Relaxed structures: P42/mnm MgF2(110) on Pnnm PtO2(110)

1 cell of MgF2(110) on 1 of PtO2(110), with [001] along [001]; the film is strained by +4.2% and −1.6% in the plane and −1.0% along its normal. The learned potential PET-MAD placed the film on the substrate, for up to three pairs of terminations. DFT then relaxed up to 6 Å on each side of the interface, with the rest of the substrate held and the rest of the film rigid, and the same atoms of each slab alone.

The strained slab of P42/mnm MgF2(110) alone (24 F and 12 Mg atoms), relaxed in r2SCAN+rVV10:
36
Lattice="3.1543 0 0 0 6.3826 0 0 0 32" pbc="T T F"
F 3.153 6.248 6.663
F 1.576 1.849 7.841
F 1.576 4.252 7.84
Mg 1.576 6.242 7.759
Mg 3.153 3.05 8.032
F 3.152 6.244 9.18
F 3.152 3.051 9.936
Mg 3.152 6.244 11.136
F 1.575 1.116 11.177
Mg 1.575 3.052 11.216
F 1.575 4.989 11.174
F 3.152 3.054 12.441
F 3.151 6.24 13.138
F 1.575 1.8 14.391
Mg 3.151 3.051 14.395
F 1.574 4.303 14.399
Mg 1.574 6.243 14.395
F 3.152 6.245 15.652
F 3.151 3.049 16.349
F 1.574 1.111 17.61
Mg 1.574 3.051 17.606
F 1.575 4.991 17.602
Mg 3.151 6.243 17.606
F 3.152 3.054 18.863
F 3.151 6.24 19.56
F 1.575 1.796 20.825
F 1.575 4.308 20.832
Mg 1.574 6.244 20.782
Mg 3.151 3.051 20.865
F 3.152 6.247 22.058
F 3.149 3.047 22.824
Mg 3.154 6.242 23.959
F 1.577 1.059 24.169
Mg 1.574 3.05 24.227
F 1.577 5.042 24.161
F 3.15 3.052 25.337
